Crystal record: Ag2Cu2TiTe4 (I-42m)

This crystal was built from Ag2Cu2TiS4 (I-42m; itself a constructed crystal) by replacing S by Te.

How was it computed?
HSE06: hybrid DFT (our DFT code), gave the structure
r2SCAN: meta-GGA DFT (our DFT code), relaxed for itself
r2SCAN+SOC: meta-GGA DFT (our DFT code), relaxed for itself

Computing times, on virtual CPUs of a shared AMD EPYC server
Method | k-points | One run
HSE06 (our DFT code) | 4×4×4 | 79 s on 4 CPUs
r2SCAN (our DFT code) | 7×7×7 | 2.8 min on 1 CPU
MS-PBEl (VASP) | 7×7×7 | not given
r2SCAN+SOC (our DFT code) | 7×7×7 | 2.7 min on 2 CPUs
PBE0 (our DFT code) | 3×3×3 | 84 s on 2 CPUs
One run is the wall time to compute the 9-atom cell from scratch, at fixed geometry with those k-points, plus any analysis of its bands, orbitals and charges, which differs between methods. Semilocal runs correct the energies, forces and stresses of HSE06 (our DFT code) and PBE0 (our DFT code) for a coarse k-mesh, and a single run's time leaves them out.

Where are the atoms?
The crystal is tetragonal (I-42m). Its primitive cell in JSON:
{"lattice_angstrom": [[-3.0579, 3.0579, 6.524], [3.0579, -3.0579, 6.524], [3.0579, 3.0579, -6.524]], "species": ["Te", "Te", "Te", "Te", "Ti", "Cu", "Cu", "Ag", "Ag"], "fractional": [[0.8569, 0.3655, 0.0], [0.6345, 0.6345, 0.4914], [0.3655, 0.8569, 0.0], [0.1431, 0.1431, 0.5086], [0.0, 0.0, 0.0], [0.0, 0.5, 0.5], [0.5, 0.0, 0.5], [0.2393, 0.2393, 0.0], [0.7607, 0.7607, 0.0]]}

What does the calculation predict?
Property | Method and value
Band gap (eV) | HSE06 gives 1.64, r2SCAN gives 1.15, r2SCAN+SOC gives 1.08
Formation energy (eV/atom) | HSE06 gives −0.432, r2SCAN gives −0.356, r2SCAN+SOC gives −0.348
Volume per atom (Å³) | HSE06 gives 27.11, r2SCAN gives 26.62, r2SCAN+SOC gives 26.61
Harmonic-mean electron mass (m_e) | r2SCAN gives 1.078, r2SCAN+SOC gives 1.097

In HSE06 the gap is indirect. PBE0 typically makes a semiconductor's gap 0.5 eV too wide. The hybrid PBE0 in our DFT code disagrees on the band gap, giving 2.33 eV.

What is known of its stability?
At 0 K, HSE06 finds no imaginary vibration at the zone centre.